Relaxed crystal structures

InSbSe (Pnma), relaxed in r2SCAN+rVV10:
{"group": "Pnma", "cell": {"a": 14.869, "b": 4.09, "c": 6.191}, "sites": [["In", "4c", 0.3158, 0.25, 0.2073], ["Sb", "4c", 0.5044, 0.25, 0.1608], ["Se", "4c", 0.2929, 0.25, 0.6434]]}
